Relaxed point defects in OSiSr3 (Pnma)

Each is one defect in a periodic cell, named by the atoms that it adds and removes. Nearby atoms may have rearranged, and its site needn't be the most stable one. Unless it was free, the lattice is the bulk crystal's, which may come from another functional.

One interstitial H atom (HO12Si12Sr36, charge +1), loosely relaxed in r2SCAN:
61
Lattice="7.1358 0 -7.1264 0 -10.0901 0 -7.1358 0 -14.2528" pbc="T T T"
Sr -0.142 -7.565 -18.141
O -0.005 -10.08 -17.822
Si -3.421 -7.565 -17.78
O -0.004 -5.047 -17.824
Sr 0.085 -2.516 -17.415
Sr 2.002 -9.782 -16.245
Sr 1.98 -5.357 -16.227
Sr -1.561 -9.855 -15.81
Sr -1.585 -5.278 -15.835
Sr -3.538 -2.517 -14.632
O -3.582 -10.077 -14.25
Si 0.13 -7.561 -14.302
O -3.585 -5.052 -14.255
O 3.566 -10.08 -14.248
O 3.566 -5.045 -14.25
Si -0.158 -2.522 -14.224
Sr -3.503 -7.565 -13.888
Sr 3.507 -7.563 -13.802
H -5.984 -7.407 -13.196
Sr 1.588 -4.72 -12.67
Sr -5.561 -0.284 -12.672
Sr 1.566 -0.312 -12.689
Sr -5.534 -4.748 -12.647
Sr -1.975 -4.715 -12.264
Sr -2 -0.311 -12.243
Sr -0.085 -7.567 -11.117
O 0 -10.083 -10.691
Si -3.421 -7.559 -10.698
O 0.001 -5.043 -10.692
Si -3.743 -2.52 -10.736
Si 3.436 -2.52 -10.694
Si 3.794 -7.562 -10.601
Sr 0.073 -2.516 -10.261
Sr 1.992 -9.769 -9.126
Sr 1.968 -5.365 -9.111
Sr 5.542 -9.902 -8.718
Sr -1.57 -9.785 -8.69
Sr -1.594 -5.344 -8.715
Sr 5.511 -5.214 -8.749
Sr -3.508 -2.517 -7.555
Sr 3.547 -2.515 -7.508
Si 0.148 -7.556 -7.15
O 3.566 -10.086 -7.126
O 3.56 -5.035 -7.127
Si -0.144 -2.514 -7.088
Si 6.996 -2.527 -7.104
Sr 3.524 -7.559 -6.729
Sr 1.579 -4.766 -5.56
Sr 1.56 -0.258 -5.573
Sr -1.967 -4.724 -5.165
Sr 5.149 -4.713 -5.154
Sr -1.993 -0.298 -5.14
Sr 5.127 -0.312 -5.13
Sr -0.059 -7.562 -3.959
O 0.011 -10.082 -3.556
O 0.013 -5.036 -3.563
Si 3.419 -2.521 -3.576
Sr 0.101 -2.514 -3.195
Sr 2.023 -9.827 -2.02
Sr 2.002 -5.299 -2.008
Si 0.011 -7.563 -0.067

One interstitial H atom (HO12Si12Sr36, charge -1), loosely relaxed in r2SCAN:
61
Lattice="7.1358 0 -7.1264 0 -10.0901 0 -7.1358 0 -14.2528" pbc="T T T"
Sr -2.113 -0.417 -19.093
Sr 0.04 -7.568 -18.353
O 0.123 -10.01 -17.83
O 0.02 -5.034 -17.823
Si -3.339 -7.591 -17.749
Sr -0.056 -2.462 -17.303
H -2.079 -1.26 -16.753
Sr -5.061 -9.822 -16.297
Sr 2.074 -9.776 -16.302
Sr 1.985 -5.319 -16.243
Sr -1.546 -5.442 -15.841
Sr -1.407 -9.499 -15.689
Sr -3.263 -2.441 -15
Si -6.935 -7.573 -14.354
O -3.529 -10.062 -14.272
O -3.532 -5.01 -14.299
Si 0.293 -7.448 -14.205
Si -0.075 -2.537 -14.145
Sr 3.568 -7.571 -13.862
Sr -3.717 -7.544 -13.822
Sr 1.622 -4.794 -12.653
Sr -5.514 -4.564 -12.698
Sr -5.575 -0.39 -12.733
Sr 1.586 -0.242 -12.681
Sr -1.955 -4.705 -12.325
Sr -2.019 -0.317 -12.256
Sr -0.089 -7.575 -11.073
Si 3.701 -7.609 -10.654
Si -3.379 -7.536 -10.667
O 0.014 -5.057 -10.686
Si -3.712 -2.517 -10.694
Si 3.417 -2.548 -10.671
O 0.007 -0.01 -10.688
Sr 0.106 -2.537 -10.311
Sr 2.02 -9.828 -9.115
Sr 1.994 -5.397 -9.106
Sr -1.54 -9.868 -8.675
Sr 5.538 -5.369 -8.688
Sr -1.586 -5.308 -8.725
Sr 5.598 -9.891 -8.581
Sr -3.548 -2.524 -7.502
Sr 3.572 -2.574 -7.414
Si 0.129 -7.612 -7.137
O 3.548 -5.131 -7.141
O -3.542 -5.044 -7.124
Si -0.21 -2.56 -7.133
Si 6.905 -2.535 -7.083
O -3.545 -0.005 -7.115
O 3.549 -0.038 -7.063
Sr 3.524 -7.637 -6.673
Sr 1.495 -4.861 -5.603
Sr 1.513 -0.376 -5.564
Sr 5.137 -4.781 -5.129
Sr -2.001 -4.747 -5.125
Sr -2.026 -0.316 -5.079
Sr -0.133 -7.624 -3.889
Si 3.102 -2.788 -3.862
O -0.069 -5.117 -3.561
O -0.015 -0.041 -3.537
Sr 0.036 -2.567 -3.149
Sr 2.001 -5.318 -2.048

One interstitial H atom (HO12Si12Sr36, atomic moments summing to 0.3 μB), loosely relaxed in r2SCAN:
61
Lattice="7.1358 0 -7.1264 0 -10.0901 0 -7.1358 0 -14.2528" pbc="T T T"
Sr -0.098 -7.557 -18.148
O -0.006 -10.076 -17.817
Si -3.417 -7.558 -17.78
O -0.007 -5.037 -17.816
Sr 0.097 -2.51 -17.436
Sr 2.012 -9.77 -16.258
Sr 1.987 -5.353 -16.238
Sr -1.565 -9.832 -15.808
Sr -1.592 -5.282 -15.826
Sr -3.561 -2.513 -14.618
O -3.586 -10.072 -14.252
Si -7.053 -7.559 -14.329
Si 0.132 -7.556 -14.324
O -3.592 -5.048 -14.254
Si -0.169 -2.52 -14.224
Sr -3.575 -7.561 -13.867
Sr 3.506 -7.56 -13.847
H -5.978 -7.571 -13.072
Sr -5.574 -4.808 -12.679
Sr 1.589 -4.731 -12.665
Sr 1.568 -0.297 -12.686
Sr -5.589 -0.205 -12.694
Sr -1.992 -4.738 -12.261
Sr -2.013 -0.293 -12.243
Sr -0.071 -7.561 -11.136
O -0.002 -10.079 -10.694
Si 3.709 -7.552 -10.674
O -0.003 -5.037 -10.693
Si -3.743 -2.521 -10.733
Si 3.413 -2.52 -10.724
Si -3.389 -7.557 -10.64
Sr 0.075 -2.512 -10.264
Sr 2.006 -9.759 -9.13
Sr 1.98 -5.364 -9.112
Sr -1.562 -9.762 -8.691
Sr 5.579 -9.812 -8.691
Sr -1.584 -5.361 -8.711
Sr 5.546 -5.317 -8.715
Sr -3.486 -2.514 -7.547
Sr 3.599 -2.513 -7.543
O -3.57 -10.082 -7.129
O 3.575 -10.085 -7.125
Si 0.165 -7.555 -7.147
O -3.568 -5.036 -7.132
O 3.572 -5.034 -7.125
Si -0.154 -2.515 -7.09
Si 6.989 -2.51 -7.092
Sr 3.583 -7.559 -6.729
Sr 1.578 -4.76 -5.563
Sr 1.559 -0.27 -5.581
Sr -1.984 -4.742 -5.152
Sr 5.146 -4.707 -5.141
Sr -2.006 -0.288 -5.133
Sr 5.126 -0.311 -5.119
Sr -0.074 -7.564 -3.943
O 0.003 -10.082 -3.567
O 0.003 -5.038 -3.565
Si 3.404 -2.52 -3.576
Sr 0.062 -2.516 -3.178
Sr 2.021 -9.82 -2.035
Sr 1.994 -5.316 -2.017
